Relaxed structures: Fm-3m ThO2(110) on Fd-3m La2Zr2O7(110)

4 cells of ThO2(110) on 1 of La2Zr2O7(110), with [1-10] along [1-10]; the film is strained by −3.5% and −3.5% in the plane and +3.8% along its normal. The learned potential PET-MAD placed the film on the substrate, for up to three pairs of terminations. DFT then relaxed up to 6 Å on each side of the interface, with the rest of the substrate held and the rest of the film rigid, and the same atoms of each slab alone.

The interface (20 La, 150 O, 40 Th and 20 Zr atoms), relaxed in r2SCAN+rVV10:
230
Lattice="7.6252 0 0 0 10.7837 0 0 0 53.76" pbc="T T F"
O 1.7 8.136 7.115
O 5.925 8.134 7.12
La 3.809 9.623 7.343
Zr 0 9.255 7.44
O 1.493 0.008 7.667
O 6.132 0.007 7.666
O 3.814 0.68 8.988
La 1.927 6.744 9.12
La 5.697 6.744 9.115
O 0 2.134 9.209
O 3.813 5.228 9.198
O 3.81 8.34 9.154
Zr 1.81 1.202 9.284
Zr 5.815 1.199 9.283
O 0 5.549 9.267
O 0.003 8.571 9.274
O 2.254 2.711 10.66
O 5.368 2.712 10.656
O 1.597 10.747 10.806
O 6.027 10.748 10.807
Zr 3.811 4.118 10.966
La 7.624 4.053 10.961
La 3.812 9.314 11.196
Zr 0 9.361 11.187
O 1.597 8.108 11.448
O 6.028 8.105 11.444
O 2.242 5.39 11.47
O 5.381 5.387 11.475
O 3.813 0 13.006
La 1.906 1.348 13.006
La 5.719 1.348 13.006
O 0 2.696 13.006
O 3.813 3.158 13.006
O 0 5.854 13.006
Zr 1.906 6.74 13.006
Zr 5.719 6.74 13.006
O 3.813 7.626 13.006
O 0 10.322 13.006
O 2.233 5.392 14.585
O 5.392 5.392 14.585
O 1.579 8.088 14.585
O 6.046 8.088 14.585
La 0 4.044 14.912
Zr 3.813 4.044 14.912
Zr 0 9.436 14.912
La 3.813 9.436 14.912
O 1.579 0 15.239
O 6.046 0 15.239
O 2.233 2.696 15.239
O 5.392 2.696 15.239
O 3.813 0.462 16.818
Zr 1.906 1.348 16.818
Zr 5.719 1.348 16.818
O 0 2.234 16.818
O 3.813 4.93 16.818
O 0 5.392 16.818
La 1.906 6.74 16.818
La 5.719 6.74 16.818
O 3.813 8.088 16.818
O 0 8.55 16.818
O 1.579 0 18.398
O 6.046 0 18.398
O 2.233 2.696 18.398
O 5.392 2.696 18.398
La 0 4.044 18.724
Zr 3.813 4.044 18.724
Zr 0 9.436 18.724
La 3.813 9.436 18.724
O 2.233 5.392 19.051
O 5.392 5.392 19.051
O 1.579 8.088 19.051
O 6.046 8.088 19.051
O 3.813 0 20.631
La 1.906 1.348 20.631
La 5.719 1.348 20.631
O 0 2.696 20.631
O 3.813 3.158 20.631
O 0 5.854 20.631
Zr 1.906 6.74 20.631
Zr 5.719 6.74 20.631
O 3.813 7.626 20.631
O 0 10.322 20.631
O 2.263 5.334 22.155
O 5.361 5.333 22.154
O 1.48 8.017 22.325
O 6.146 8.015 22.326
La 3.811 9.386 22.497
Zr 7.624 9.473 22.474
Zr 3.813 3.989 22.638
O 1.737 10.716 22.591
O 5.887 10.716 22.591
La 0 3.996 22.68
O 2.235 2.623 22.999
O 5.388 2.622 22.999
Zr 1.722 1.037 24.268
Zr 5.901 1.036 24.268
O 0 5.559 24.343
O 3.812 0.452 24.359
O 7.624 2.146 24.377
O 3.813 5.097 24.42
La 2.008 6.618 24.353
La 5.617 6.619 24.355
O 3.812 8.133 24.411
O 7.623 10.191 24.448
O 1.75 0.42 26.253
O 5.872 0.418 26.253
O 1.585 8.292 26.281
O 6.037 8.29 26.28
La 3.81 9.692 26.31
Zr 7.623 9.653 26.601
O 7.623 0.174 28.274
O 3.81 0.273 28.337
O 3.809 2.937 28.325
O 3.809 5.761 28.318
O 3.81 8.411 28.336
Th 1.907 1.656 28.355
Th 5.713 1.656 28.355
O 7.621 2.902 28.381
O 7.621 5.76 28.355
Th 1.894 7.046 28.4
Th 5.727 7.046 28.4
O 7.622 8.459 28.404
O 1.888 0.348 30.329
O 5.732 0.348 30.329
Th 3.81 4.349 30.263
Th 7.622 4.342 30.288
Th 3.81 9.753 30.349
O 1.912 2.984 30.353
O 5.706 2.984 30.353
O 1.904 5.721 30.36
O 5.715 5.722 30.36
O 1.909 8.368 30.355
O 5.71 8.368 30.356
Th 7.623 9.75 30.397
O 3.81 0.294 32.383
O 7.622 0.298 32.406
Th 1.907 1.682 32.404
Th 5.712 1.682 32.404
O 3.809 3.033 32.4
O 7.622 3.032 32.395
O 3.81 5.68 32.4
O 7.622 5.68 32.401
Th 1.907 7.033 32.41
Th 5.711 7.033 32.41
O 3.809 8.424 32.397
O 7.622 8.421 32.402
O 1.903 0.345 34.44
O 5.716 0.345 34.44
O 1.902 2.98 34.437
O 5.715 2.98 34.437
Th 3.809 4.358 34.439
Th 7.622 4.358 34.439
O 1.903 5.737 34.44
O 5.716 5.737 34.44
O 1.902 8.372 34.437
O 5.715 8.372 34.437
Th 3.809 9.75 34.439
Th 7.622 9.75 34.439
O 3.808 0.284 36.487
O 7.621 0.284 36.487
Th 1.903 1.662 36.489
Th 5.716 1.662 36.489
O 3.81 3.041 36.49
O 7.622 3.041 36.49
O 3.808 5.676 36.487
O 7.621 5.676 36.487
Th 1.903 7.054 36.489
Th 5.716 7.054 36.489
O 3.81 8.432 36.49
O 7.622 8.432 36.49
O 1.903 0.345 38.541
O 5.716 0.345 38.541
O 1.902 2.98 38.538
O 5.715 2.98 38.538
Th 3.809 4.358 38.539
Th 7.622 4.358 38.539
O 1.903 5.737 38.541
O 5.716 5.737 38.541
O 1.902 8.372 38.538
O 5.715 8.372 38.538
Th 3.809 9.75 38.539
Th 7.622 9.75 38.539
O 3.808 0.284 40.588
O 7.621 0.284 40.588
Th 1.903 1.662 40.59
Th 5.716 1.662 40.59
O 3.81 3.041 40.591
O 7.622 3.041 40.591
O 3.808 5.676 40.588
O 7.621 5.676 40.588
Th 1.903 7.054 40.59
Th 5.716 7.054 40.59
O 3.81 8.432 40.591
O 7.622 8.432 40.591
O 1.902 0.34 42.635
O 5.715 0.34 42.635
O 1.902 2.978 42.635
O 5.715 2.978 42.635
Th 3.811 4.357 42.625
Th 7.624 4.357 42.625
O 1.902 5.732 42.635
O 5.715 5.732 42.635
O 1.902 8.37 42.635
O 5.715 8.37 42.635
Th 3.811 9.748 42.625
Th 7.624 9.748 42.625
O 3.809 0.265 44.679
O 7.622 0.265 44.679
O 3.811 3.051 44.679
O 7.623 3.051 44.679
O 3.809 5.657 44.679
O 7.622 5.657 44.679
O 3.811 8.442 44.679
O 7.623 8.442 44.679
Th 1.905 1.657 44.779
Th 5.717 1.657 44.779
Th 1.905 7.049 44.779
Th 5.717 7.049 44.779
O 1.903 0.265 46.646
O 5.716 0.265 46.646
Th 0.003 4.351 46.562
Th 3.815 4.351 46.562
O 1.903 5.657 46.646
O 5.716 5.657 46.646
Th 0.003 9.743 46.562
Th 3.815 9.743 46.562
O 1.904 3.038 46.651
O 5.716 3.038 46.651
O 1.904 8.43 46.651
O 5.716 8.43 46.651

The strained slab of Fm-3m ThO2(110) alone (80 O and 40 Th atoms), relaxed in r2SCAN+rVV10:
120
Lattice="7.6252 0 0 0 10.7837 0 0 0 32" pbc="T T F"
O 3.807 0.364 6.849
O 7.619 0.363 6.849
O 3.807 2.986 6.849
O 7.619 2.987 6.849
O 3.807 5.756 6.849
O 7.619 5.755 6.849
O 3.807 8.378 6.849
O 7.619 8.379 6.849
Th 1.9 1.675 6.938
Th 5.713 1.675 6.938
Th 1.9 7.067 6.938
Th 5.713 7.067 6.938
O 1.9 0.363 8.838
O 5.713 0.363 8.838
O 1.9 2.988 8.838
O 5.713 2.988 8.838
Th 3.807 4.371 8.773
Th 7.619 4.371 8.773
O 1.9 5.755 8.838
O 5.713 5.755 8.838
O 1.9 8.38 8.838
O 5.713 8.38 8.838
Th 3.807 9.763 8.773
Th 7.619 9.763 8.773
O 3.807 0.304 10.883
O 7.62 0.304 10.883
Th 1.9 1.676 10.904
Th 5.713 1.676 10.904
O 3.807 3.046 10.882
O 7.619 3.046 10.882
O 3.807 5.696 10.883
O 7.62 5.696 10.883
Th 1.9 7.067 10.904
Th 5.713 7.068 10.904
O 3.807 8.438 10.882
O 7.619 8.438 10.882
O 1.901 0.358 12.926
O 5.714 0.358 12.926
O 1.899 2.994 12.923
O 5.712 2.994 12.923
Th 3.807 4.372 12.925
Th 7.62 4.372 12.925
O 1.901 5.75 12.926
O 5.714 5.75 12.926
O 1.899 8.386 12.923
O 5.712 8.386 12.923
Th 3.807 9.764 12.925
Th 7.62 9.764 12.925
O 3.806 0.298 14.973
O 7.618 0.298 14.973
Th 1.901 1.676 14.975
Th 5.713 1.676 14.975
O 3.807 3.054 14.976
O 7.62 3.054 14.976
O 3.806 5.69 14.973
O 7.618 5.69 14.973
Th 1.901 7.068 14.975
Th 5.713 7.068 14.975
O 3.807 8.446 14.976
O 7.62 8.446 14.976
O 1.901 0.358 17.027
O 5.714 0.358 17.027
O 1.899 2.994 17.024
O 5.712 2.994 17.024
Th 3.807 4.372 17.025
Th 7.62 4.372 17.025
O 1.901 5.75 17.027
O 5.714 5.75 17.027
O 1.899 8.386 17.024
O 5.712 8.386 17.024
Th 3.807 9.764 17.025
Th 7.62 9.764 17.025
O 3.806 0.298 19.074
O 7.618 0.298 19.074
Th 1.901 1.676 19.076
Th 5.713 1.676 19.076
O 3.807 3.054 19.077
O 7.62 3.054 19.077
O 3.806 5.69 19.074
O 7.618 5.69 19.074
Th 1.901 7.068 19.076
Th 5.713 7.068 19.076
O 3.807 8.446 19.077
O 7.62 8.446 19.077
O 1.9 0.353 21.121
O 5.712 0.353 21.121
O 1.9 2.992 21.121
O 5.713 2.992 21.121
Th 3.809 4.37 21.111
Th 7.621 4.37 21.111
O 1.9 5.745 21.121
O 5.712 5.745 21.121
O 1.9 8.384 21.121
O 5.713 8.384 21.121
Th 3.809 9.762 21.111
Th 7.621 9.762 21.111
O 3.807 0.278 23.165
O 7.62 0.278 23.165
O 3.808 3.064 23.165
O 7.621 3.064 23.165
O 3.807 5.67 23.165
O 7.62 5.67 23.165
O 3.808 8.456 23.165
O 7.621 8.456 23.165
Th 1.902 1.671 23.265
Th 5.715 1.671 23.265
Th 1.902 7.062 23.265
Th 5.715 7.062 23.265
Th 0 4.364 25.048
Th 3.813 4.364 25.048
Th 0 9.756 25.048
Th 3.813 9.756 25.048
O 1.901 0.279 25.132
O 5.713 0.279 25.132
O 1.901 3.051 25.137
O 5.714 3.051 25.137
O 1.901 5.671 25.132
O 5.713 5.671 25.132
O 1.901 8.443 25.137
O 5.714 8.443 25.137
